Relaxed crystal structures

TmNi2Si2 (I4/mmm), relaxed in r2SCAN:
{"group": "I4/mmm", "cell": {"a": 3.911, "c": 9.414}, "sites": [["Tm", "2a", 0, 0, 0], ["Ni", "4d", 0, 0.5, 0.25], ["Si", "4e", 0, 0, 0.3734]]}

ZrNi2P2 (I4/mmm), relaxed in r2SCAN:
{"group": "I4/mmm", "cell": {"a": 3.695, "c": 9.447}, "sites": [["Zr", "2a", 0, 0, 0], ["Ni", "4d", 0, 0.5, 0.25], ["P", "4e", 0, 0, 0.3812]]}

Ni2TlP2 (I4/mmm), relaxed in r2SCAN:
{"group": "I4/mmm", "cell": {"a": 3.841, "c": 12.374}, "sites": [["Tl", "2a", 0, 0, 0], ["Ni", "4d", 0, 0.5, 0.25], ["P", "4e", 0, 0, 0.3378]]}

Ni2InSi2 (I4/mmm), relaxed in r2SCAN:
{"group": "I4/mmm", "cell": {"a": 3.992, "c": 9.221}, "sites": [["In", "2a", 0, 0, 0], ["Ni", "4d", 0, 0.5, 0.25], ["Si", "4e", 0, 0, 0.3734]]}
